Relaxed point defects in Zr2GaC (P63/mmc)

Each is one defect in a periodic cell, named by the atoms that it adds and removes. Nearby atoms may have rearranged, and its site needn't be the most stable one. Unless it was free, the lattice is the bulk crystal's, which may come from another functional.

Ge in place of one C atom (C17Ga18GeZr36), relaxed in r2SCAN:
72
Lattice="-9.997 0 0 4.9985 -8.6577 0 0 0 14.1505" pbc="T T T"
C -3.325 -5.76 0
C 3.325 -5.76 0
C -4.998 -2.886 0.029
C -1.673 -2.898 0
C 1.673 -2.898 0
C -6.651 0 0
C -3.346 0 0
Ge 0 0 0
Zr 0 -7.687 1.253
Zr -4.998 -4.804 1.269
Zr -1.659 -4.814 1.253
Zr 1.659 -4.814 1.253
Zr -6.66 -1.927 1.269
Zr -3.337 -1.927 1.269
Zr -3.175 -7.605 1.375
Zr 3.175 -7.605 1.375
Zr 0 -2.106 1.375
Ga -6.673 -3.852 3.533
Ga -3.324 -3.852 3.533
Ga -4.998 -0.953 3.533
Ga -4.998 -6.707 3.553
Ga -1.548 -6.665 3.576
Ga 1.548 -6.665 3.576
Ga 0 -3.984 3.576
Ga -8.307 -0.975 3.553
Ga -1.69 -0.975 3.553
Zr -3.33 -7.694 5.801
Zr 0 -7.697 5.827
Zr 3.33 -7.694 5.801
Zr -4.998 -4.811 5.811
Zr -1.668 -4.809 5.827
Zr 1.668 -4.809 5.827
Zr -6.666 -1.923 5.811
Zr -3.331 -1.923 5.811
Zr 0 -1.927 5.801
C -3.336 -5.779 7.075
C 0 -5.772 7.091
C 3.336 -5.779 7.075
C -4.998 -2.886 7.06
C -1.662 -2.879 7.075
C 1.662 -2.879 7.075
C -6.673 0 7.075
C -3.324 0 7.075
C 0 0 7.075
Zr -4.998 -6.731 8.35
Zr -1.667 -6.734 8.34
Zr 1.667 -6.734 8.34
Zr -6.666 -3.849 8.324
Zr -3.331 -3.849 8.324
Zr 0 -3.846 8.34
Zr -8.328 -0.963 8.35
Zr -4.998 -0.96 8.324
Zr -1.669 -0.963 8.35
Ga -3.309 -7.682 10.597
Ga 0 -7.705 10.617
Ga 3.309 -7.682 10.597
Ga -1.674 -4.805 10.617
Ga 1.674 -4.805 10.617
Ga -4.998 -4.673 10.575
Ga -6.546 -1.992 10.575
Ga -3.451 -1.992 10.575
Ga 0 -1.951 10.597
Zr -4.998 -6.552 12.775
Zr -8.173 -1.053 12.775
Zr -1.824 -1.053 12.775
Zr -1.661 -6.731 12.881
Zr 1.661 -6.731 12.881
Zr 0 -3.853 12.881
Zr -6.657 -3.843 12.897
Zr -3.34 -3.843 12.897
Zr -4.998 -0.971 12.897
C 0 -5.772 14.122
